Relaxed point defects in AgSmTe2 (Pnma)

Each is one defect in a periodic cell, named by the atoms that it adds and removes. Nearby atoms may have rearranged, and its site needn't be the most stable one. Unless it was free, the lattice is the bulk crystal's, which may come from another functional.

One Te vacancy (Ag16Sm16Te31), relaxed in r2SCAN+rVV10:
63
Lattice="7.763 -8.4515 0 15.526 0 0 15.526 -16.9031 13.8821" pbc="T T T"
Te 10.133 -5.293 0.209
Te 17.89 -5.283 0.227
Te 10.127 -1.056 0.227
Te 2.37 -1.045 0.209
Ag 8.361 -7.395 0.8
Ag 16.111 -7.395 0.763
Ag 8.363 -3.17 0.764
Ag 16.126 -3.168 0.764
Sm 12.872 -9.51 2.136
Sm 20.622 -9.499 2.141
Sm 5.096 -5.291 2.141
Sm 12.872 -5.281 2.136
Te 14.97 -11.643 3.295
Te 22.732 -11.599 3.295
Te 7.205 -7.395 3.329
Te 14.961 -7.395 3.293
Te 11.073 -11.631 3.688
Te 18.836 -11.611 3.688
Te 11.077 -7.395 3.742
Te 18.8 -7.395 3.691
Sm 16.787 -13.717 4.837
Sm 9.024 -9.525 4.837
Sm 24.478 -13.72 4.914
Sm 16.715 -9.522 4.914
Ag 27.746 -15.847 6.21
Ag 12.222 -11.601 6.24
Ag 19.985 -11.641 6.24
Ag 19.675 -15.847 6.416
Te 14.083 -13.772 6.711
Te 21.719 -13.771 6.665
Te 13.956 -9.471 6.665
Te 21.846 -9.469 6.711
Te 24.821 -15.847 7.235
Te 17.142 -11.754 7.239
Te 24.905 -11.488 7.239
Ag 26.554 -13.706 7.737
Ag 18.791 -9.536 7.737
Ag 17.823 -17.217 7.997
Ag 17.823 -14.476 7.997
Sm 21.972 -15.847 9.032
Sm 22.058 -11.654 8.998
Sm 14.295 -11.588 8.998
Sm 29.776 -15.847 9.071
Te 19.884 -17.989 10.078
Te 19.884 -13.704 10.078
Te 27.747 -17.965 10.241
Te 27.747 -13.728 10.241
Te 23.814 -17.958 10.601
Te 31.601 -17.928 10.574
Te 16.075 -13.765 10.574
Te 23.814 -13.735 10.601
Sm 25.93 -20.082 11.75
Sm 33.693 -20.063 11.75
Sm 18.223 -15.847 11.694
Sm 25.913 -15.847 11.76
Ag 30.442 -22.18 13.137
Ag 22.679 -17.965 13.137
Ag 22.712 -22.193 13.156
Ag 30.475 -17.952 13.156
Te 28.671 -24.298 13.659
Te 36.445 -24.298 13.667
Te 20.914 -20.081 13.661
Te 28.677 -20.064 13.661
